Relaxed structures from a DFT study of the aqueous equilibrium [RuF(OH)(H2O)4]²⁺ ⇌ [RuF(OH)2(H2O)3]⁺ + H⁺

They can include metastable forms and fragments. Learned potentials proposed many of the starting structures.

A dissolved species (1 F, 9 H, 5 O and 1 Ru atoms, charge +2, triplet), relaxed in B3LYP-D4 in a continuum of water:
16
pbc="F F F"
Ru -0.236 -0.018 -0.157
F -1.848 0.233 -1.137
O -0.295 -2.005 -0.59
O -0.238 1.978 0.232
O 1.338 -0.265 0.799
O -1.407 -0.339 1.499
O 0.766 0.334 -1.912
H 1.315 1.141 -1.928
H -0.412 -2.617 0.162
H 0.521 2.492 -0.104
H 0.431 -2.355 -1.141
H -1.357 -1.235 1.883
H -1.275 0.286 2.237
H -0.383 2.249 1.159
H 1.336 -0.395 -2.224
H 1.744 0.516 1.223

A dissolved species (1 F, 9 H, 5 O and 1 Ru atoms, charge +2, singlet), relaxed in B3LYP-D4 in a continuum of water:
16
pbc="F F F"
Ru -0.192 -0.141 0.492
F 0.496 -1.219 1.855
O 1.679 -0.404 -0.389
O 0.495 1.531 1.521
O -0.51 0.947 -1.189
O -1.838 0.231 1.138
O -0.958 -1.831 -0.429
H 1.739 -0.93 -1.207
H 2.269 0.365 -0.488
H -0.086 2.31 1.437
H 1.383 1.83 1.255
H 0.012 1.763 -1.308
H -0.549 0.482 -2.047
H -2.518 -0.416 0.844
H -0.587 -2.666 -0.088
H -0.835 -1.855 -1.396

A dissolved species (1 F, 11 H, 6 O and 1 Ru atoms, charge +2, singlet), relaxed in B3LYP-D4 in a continuum of water:
19
pbc="F F F"
Ru -0.013 -0.101 -0.005
F 1.955 0.216 -0.189
O 0.832 -1.843 -0.833
O 0.369 1.72 -1.196
O -1.154 1.42 0.846
O -1.218 -1.33 0.667
O -1.142 -0.262 -1.748
O 0.783 -0.039 1.946
H 1.806 -1.771 -0.818
H 0.6 -2.643 -0.325
H 1.34 1.808 -1.249
H 0.049 2.508 -0.719
H -2.074 1.458 0.525
H -1.198 1.351 1.818
H -1.504 -1.141 1.583
H -0.945 0.466 -2.368
H -0.949 -1.092 -2.224
H 1.736 0.163 1.868
H 0.727 -0.888 2.424

A dissolved species (1 F, 9 H, 5 O and 1 Ru atoms, charge +2, singlet), relaxed in B3LYP-D4 in a continuum of water:
16
pbc="F F F"
Ru -0.255 -0.324 0.356
F 0.234 -1.918 1.2
O -0.365 1.337 -0.794
O 0.738 0.733 1.84
O -1.315 -1.434 -1.046
O -1.826 0.033 1.173
O 1.505 -0.605 -0.732
H -0.504 1.221 -1.754
H 0.29 2.048 -0.662
H 1.357 0.189 2.363
H 1.255 1.496 1.521
H -2.205 -1.083 -1.233
H -0.87 -1.51 -1.91
H -1.72 0.598 1.971
H 1.444 -0.808 -1.683
H 2.236 0.028 -0.611

A dissolved species (1 F, 11 H, 6 O and 1 Ru atoms, charge +2, singlet), relaxed in B3LYP-D4 in a continuum of water:
19
pbc="F F F"
Ru 0.111 -0.029 0.1
F -0.106 -2.017 0.307
O 0.279 0.692 -1.861
O 0.116 -0.441 2.162
O -1.647 -0.725 -1.008
O 1.163 1.391 0.632
O -1.504 1.135 0.747
O 1.922 -0.907 -0.476
H -0.536 0.517 -2.369
H 0.442 1.652 -1.918
H 0.13 -1.407 2.3
H 0.907 -0.081 2.607
H -1.686 -1.691 -0.87
H -2.457 -0.356 -0.609
H 1.927 1.555 0.044
H -1.463 1.295 1.708
H -1.541 2.013 0.323
H 2.118 -0.72 -1.414
H 1.826 -1.877 -0.404

A dissolved species (1 F, 9 H, 5 O and 1 Ru atoms, charge +2, singlet), relaxed in B3LYP-D4 in a continuum of water:
16
pbc="F F F"
Ru -0.257 -0.322 0.348
F 0.221 -1.922 1.187
O -0.35 1.349 -0.792
O 0.734 0.733 1.835
O -1.316 -1.425 -1.06
O -1.83 0.044 1.159
O 1.502 -0.604 -0.739
H -0.452 1.241 -1.757
H 0.3 2.058 -0.629
H 1.239 0.164 2.446
H 1.364 1.402 1.509
H -2.217 -1.091 -1.226
H -0.884 -1.476 -1.932
H -1.726 0.611 1.956
H 1.44 -0.793 -1.693
H 2.233 0.029 -0.612

A dissolved species with 12 outer waters (1 F, 33 H, 17 O and 1 Ru atoms, charge +2, triplet), relaxed in B3LYP-D4 in a continuum of water:
52
pbc="F F F"
Ru -0.571 0.697 -1.25
F -1.353 1.238 -2.917
O -0.435 -1.208 -1.98
O -0.77 2.63 -0.581
O 0.222 0.22 0.366
O -2.429 0.279 -0.547
O 1.293 1.089 -1.997
H 1.722 1.842 -1.495
H -0.967 -1.835 -1.409
H 0.127 3.03 -0.405
H 0.526 -1.502 -2.018
H -2.497 -0.697 -0.304
H -2.661 0.862 0.237
H -1.319 2.645 0.252
H 1.865 0.272 -1.971
H -0.301 0.257 1.22
O 1.713 -2.034 0.781
H 2.451 -1.88 1.416
H 1.275 -1.159 0.658
O -2.122 -2.285 -0.248
H -2.812 -2.969 -0.438
H -1.685 -2.522 0.606
O -4.492 3.527 2.411
H -5.102 3.053 2.999
H -4.177 4.277 2.94
O 3.808 -1.748 2.56
H 3.569 -1.28 3.376
H 4.557 -1.245 2.203
O -2.462 2.029 1.4
H -3.197 2.55 1.811
H -2.067 1.461 2.092
O 2.604 5.428 -1.9
H 2.591 6.24 -1.369
H 3.512 5.372 -2.238
O 3.763 -2.816 -3.614
H 4.714 -2.696 -3.455
H 3.631 -3.777 -3.574
O 2.175 -1.43 -1.891
H 2.77 -1.953 -2.484
H 2.269 -1.782 -0.977
O -1.021 0.022 2.717
H -0.99 -0.964 2.645
H -0.413 0.248 3.438
O 1.825 3.229 -0.548
H 2.147 4.049 -1.008
H 2.343 3.149 0.268
O -4.057 -4.097 -0.878
H -3.716 -4.983 -1.076
H -4.712 -4.24 -0.176
O -0.677 -2.619 2.048
H 0.241 -2.575 1.681
H -0.706 -3.399 2.623

A dissolved species (1 F, 8 H, 5 O and 1 Ru atoms, charge +1, triplet), relaxed in B3LYP-D4 in a continuum of water:
15
pbc="F F F"
Ru -0.257 0.172 -0.102
F -0.983 1.954 -0.28
O -1.913 -0.669 -0.534
O 0.654 -1.465 0.127
O -0.724 0.283 1.901
O 0.11 0.203 -2.127
O 1.614 1.123 0.282
H -2.452 -0.854 0.256
H 0.089 -2.244 -0.019
H -1.223 -0.476 2.257
H 0.04 0.414 2.493
H -0.329 -0.509 -2.629
H 1.051 0.186 -2.382
H 2.305 0.966 -0.386
H 2.018 0.913 1.142

A dissolved species (1 F, 8 H, 5 O and 1 Ru atoms, charge +1, triplet), relaxed in B3LYP-D4 in a continuum of water:
15
pbc="F F F"
Ru -0.205 -0.192 0.156
F -0.506 -1.984 0.814
O -2.012 0.34 0.46
O 0.307 1.492 -0.526
O 1.834 -0.771 -0.083
O 0.147 0.38 2.101
O -0.611 -0.924 -1.729
H -2.58 0.199 -0.316
H -0.421 2.138 -0.548
H 2.47 -0.296 0.481
H 2.181 -0.714 -0.991
H -0.463 1.063 2.437
H 1.051 0.693 2.289
H -1.342 -0.492 -2.209
H 0.151 -0.931 -2.337

A dissolved species (1 F, 8 H, 5 O and 1 Ru atoms, charge +1, triplet), relaxed in B3LYP-D4 in a continuum of water:
15
pbc="F F F"
Ru -0.528 0.275 -0.069
F -0.689 2.006 0.841
O 1.59 0.321 0.584
O -1.018 -0.689 1.714
O -2.173 0.185 -0.636
O 0.085 1.271 -1.796
O -0.003 -1.576 -0.936
H 2.017 -0.548 0.664
H 1.766 0.783 1.421
H -1.218 -0.062 2.434
H -0.317 -1.274 2.055
H 0.979 1.028 -2.099
H 0.096 2.24 -1.683
H -0.494 -2.343 -0.59
H -0.094 -1.615 -1.904

A dissolved species (1 F, 8 H, 5 O and 1 Ru atoms, charge +1, triplet), relaxed in B3LYP-D4 in a continuum of water:
15
pbc="F F F"
Ru -0.104 -0.486 -0.115
F -1.154 -1.904 -0.777
O 1.47 -1.019 -1.031
O 0.321 -1.365 1.513
O -1.827 0.248 0.878
O 0.854 1.253 0.551
O -0.597 0.615 -1.858
H -2.104 1.159 0.677
H 1.708 1.43 0.115
H -1.012 1.486 -1.731
H 0.124 0.738 -2.501
H 2.006 -1.66 -0.531
H 1.028 1.268 1.51
H 1.119 -1.922 1.451
H -1.833 0.158 1.848

A dissolved species (1 F, 8 H, 5 O and 1 Ru atoms, charge +1, singlet), relaxed in B3LYP-D4 in a continuum of water:
15
pbc="F F F"
Ru 0.012 0.343 0.196
F 1.93 0.395 0.453
O -1.59 -0.39 -0.385
O -0.456 1.827 1.166
O 0.202 1.586 -1.472
O -0.153 -0.809 1.925
O 0.804 -1.313 -1.059
H -1.83 -0.092 -1.284
H -0.607 1.607 2.108
H 0.326 1.097 -2.305
H -0.563 2.17 -1.619
H 0.689 -1.22 2.195
H -0.794 -1.539 1.85
H 0.309 -2.144 -0.961
H 1.721 -1.517 -0.808

A dissolved species (1 F, 6 H, 4 O and 1 Ru atoms, charge +1, singlet), relaxed in B3LYP-D4 in a continuum of water:
12
pbc="F F F"
Ru -0.284 -0.008 -0.002
F -2.156 -0.061 -0.019
O 0.652 1.554 0.089
O -0.347 0.019 2.082
O 0.739 -1.517 -0.077
O -0.306 -0.039 -2.086
H -0.588 -0.831 2.492
H -0.616 0.785 -2.504
H 0.969 -1.852 0.814
H 0.561 -0.233 -2.487
H 0.492 0.288 2.499
H 0.881 1.896 -0.801

A dissolved species (1 F, 8 H, 5 O and 1 Ru atoms, charge +1, singlet), relaxed in B3LYP-D4 in a continuum of water:
15
pbc="F F F"
Ru -0.273 -0.116 0.288
F -1.793 0.047 -0.897
O -1.007 -1.224 1.551
O 1.45 0.237 0.884
O 0.367 1.328 -1.28
O -0.969 1.51 1.404
O 0.306 -1.804 -0.793
H -0.643 1.514 2.321
H -0.222 1.269 -2.052
H -0.694 2.364 1.026
H 1.221 -1.798 -1.127
H 2.125 -0.379 0.541
H -0.26 -1.943 -1.575
H 1.265 1.163 -1.618
H -0.874 -2.167 1.327

A dissolved species (1 F, 8 H, 5 O and 1 Ru atoms, charge +1, singlet), relaxed in B3LYP-D4 in a continuum of water:
15
pbc="F F F"
Ru -0.199 0.215 -0.228
F 1.155 1.582 -0.444
O -1.147 0.517 -1.768
O -1.098 -1.153 0.646
O 1.02 0.106 1.628
O -1.43 1.585 0.763
O 1.044 -1.085 -1.283
H 1.869 0.565 1.498
H -0.756 -2.047 0.451
H -0.802 -0.011 -2.517
H 1.928 -0.702 -1.433
H -2.09 2 0.177
H 1.2 -1.951 -0.863
H -1.943 1.181 1.486
H 1.249 -0.803 1.885

A dissolved species (1 F, 8 H, 5 O and 1 Ru atoms, charge +1, triplet), relaxed in B3LYP-D4 in a continuum of water:
15
pbc="F F F"
Ru -0.534 0.278 -0.065
F -0.692 2.007 0.852
O 1.588 0.325 0.58
O -1.014 -0.689 1.717
O -2.18 0.192 -0.628
O 0.073 1.285 -1.788
O -0.01 -1.568 -0.94
H 2.002 -0.546 0.704
H 1.771 0.824 1.394
H -1.086 -0.078 2.472
H -0.38 -1.378 1.986
H 0.959 1.033 -2.105
H 0.098 2.251 -1.664
H -0.506 -2.336 -0.606
H -0.088 -1.6 -1.909

A dissolved species (1 F, 8 H, 5 O and 1 Ru atoms, charge +1, triplet), relaxed in B3LYP-D4 in a continuum of water:
15
pbc="F F F"
Ru -0.528 0.277 -0.072
F -0.701 2.013 0.826
O 1.584 0.339 0.599
O -1.025 -0.674 1.717
O -2.171 0.175 -0.643
O 0.091 1.256 -1.804
O 0.007 -1.579 -0.921
H 2.028 -0.525 0.634
H 1.74 0.754 1.464
H -1.251 -0.042 2.424
H -0.315 -1.237 2.078
H 0.966 0.978 -2.13
H 0.138 2.223 -1.698
H -0.497 -2.34 -0.584
H -0.064 -1.618 -1.891

A dissolved species with 12 outer waters (1 F, 32 H, 17 O and 1 Ru atoms, charge +1, triplet), relaxed in B3LYP-D4 in a continuum of water:
51
pbc="F F F"
Ru -0.292 1.291 -0.217
F -0.514 3.241 0.315
O 1.775 1.417 0.492
O -0.866 0.664 1.683
O -1.93 1.166 -0.823
O 0.414 1.918 -2.061
O 0.219 -0.683 -0.648
H 2.109 0.844 1.226
H 2.065 2.339 0.684
H -0.803 1.403 2.353
H -0.302 -0.115 1.965
H 0.857 1.181 -2.559
H 1.05 2.697 -2.053
H 0.437 -1.141 0.211
H -0.518 -1.241 -1.077
O 2.874 -0.177 2.448
H 2.937 0.243 3.321
H 3.786 -0.426 2.224
O 2.074 3.975 -2.092
H 2.21 4.164 -1.134
H 2.945 3.71 -2.427
O -1.565 -2.193 -1.755
H -1.445 -2.004 -2.718
H -2.438 -1.812 -1.475
O 1.972 4.13 0.634
H 0.992 4.043 0.628
H 2.195 4.773 1.323
O -3.714 -0.939 -0.681
H -3.553 -1.204 0.257
H -3.202 -0.102 -0.758
O -1.107 -4.538 -0.416
H -1.247 -3.733 -0.973
H -0.232 -4.871 -0.668
O -1.163 -3.55 2.108
H -1.136 -3.988 1.216
H -1.271 -4.26 2.758
O -0.826 2.964 2.988
H -0.009 3.204 3.452
H -0.719 3.319 2.078
O 1.407 -0.343 -3.128
H 1.328 -0.722 -2.228
H 2.333 -0.456 -3.393
O 0.565 -1.507 1.844
H 0.123 -2.344 2.123
H 1.45 -1.404 2.244
O -2.975 -1.405 1.954
H -2.37 -2.177 2.035
H -2.382 -0.631 1.946
O -0.872 -1.457 -4.293
H -0.001 -1.091 -4.018
H -0.664 -2.172 -4.914

A dissolved species with 12 outer waters (1 F, 32 H, 17 O and 1 Ru atoms, charge +1, triplet), relaxed in B3LYP-D4 in a continuum of water:
51
pbc="F F F"
Ru -0.717 -1.092 -0.75
F -1.953 -2.196 -1.684
O 0.804 -1.801 -1.729
O -0.502 -2.375 0.672
O -2.306 -0.237 0.279
O 0.473 0.28 0.179
O -0.98 0.359 -2.225
H -2.475 0.692 -0.047
H 1.37 0.343 -0.255
H -1.458 1.158 -1.869
H -0.181 0.673 -2.751
H 1.169 -2.605 -1.3
H 0.67 0.128 1.167
H 0.24 -2.991 0.49
H -2.28 -0.19 1.291
O -0.775 3.647 0.79
H -0.61 3.116 1.607
H 0.101 3.791 0.402
O 1.47 -1.467 -4.323
H 2.38 -1.781 -4.434
H 1.231 -1.682 -3.385
O 1.695 -3.94 -0.153
H 2.556 -3.856 0.286
H 1.613 -4.878 -0.386
O 1.039 1.143 -3.724
H 1.331 0.248 -4.038
H 1.778 1.481 -3.195
O 3.664 -0.689 1.628
H 3.462 -0.547 0.676
H 3.904 -1.626 1.699
O -2.346 2.16 -0.847
H -1.792 2.756 -0.278
H -3.138 2.67 -1.14
O -0.518 -2.008 3.3
H -0.489 -2.836 3.8
H -0.565 -2.252 2.334
O -0.452 2.115 3.055
H 0.295 1.475 2.997
H -0.328 2.593 3.889
O 1.222 -0.016 2.639
H 0.756 -0.793 3.025
H 2.144 -0.302 2.415
O -2.31 0.03 2.88
H -1.743 0.823 3.016
H -1.763 -0.719 3.208
O 2.825 -0.095 -0.983
H 2.302 -0.76 -1.488
H 3.251 0.48 -1.637
O -4.591 3.474 -1.718
H -5.071 3.937 -1.013
H -4.401 4.163 -2.374

A dissolved species with 12 outer waters (1 F, 32 H, 17 O and 1 Ru atoms, charge +1, singlet), relaxed in B3LYP-D4 in a continuum of water:
51
pbc="F F F"
Ru 0.345 0.733 0.967
F 2.181 0.414 1.581
O -1.281 0.499 0.102
O 0.055 2.209 2.046
O 1.118 2.052 -0.43
O -0.317 -0.604 2.463
O 0.971 -0.906 -0.284
H -1.362 0.867 -0.82
H -0.241 1.967 2.965
H 1.579 1.597 -1.188
H 0.462 2.697 -0.836
H 0.35 -1.346 2.606
H -1.176 -1.029 2.217
H 0.291 -1.451 -0.761
H 1.636 -1.534 0.086
O -0.665 1.254 4.511
H -1.589 1.397 4.766
H -0.659 0.396 4.037
O -3.063 -2.965 -0.853
H -3.052 -2.43 -0.024
H -3.8 -2.61 -1.374
O 3.055 -2.469 0.552
H 3.616 -1.741 0.185
H 3.233 -3.253 0.011
O 4.079 -0.066 -0.309
H 3.483 0.255 0.401
H 3.583 0.146 -1.127
O 2.379 0.808 -2.452
H 2.74 1.411 -3.119
H 1.642 0.323 -2.9
O -0.613 -2.411 -1.826
H -1.541 -2.612 -1.525
H -0.189 -3.271 -1.966
O -1.667 1.337 -2.457
H -1.049 0.749 -2.96
H -2.557 1.13 -2.778
O 1.495 -2.474 2.872
H 2.087 -2.534 2.088
H 1.127 -3.364 2.984
O -0.64 3.705 -1.495
H -1.133 3.919 -0.667
H -1.15 2.986 -1.93
O 0.142 -0.399 -3.515
H -0.148 -1.199 -3.011
H 0.111 -0.646 -4.452
O -2.714 -1.354 1.354
H -3.502 -1.035 1.82
H -2.396 -0.594 0.801
O -1.657 4.15 1.023
H -2.549 3.807 1.184
H -1.054 3.488 1.432
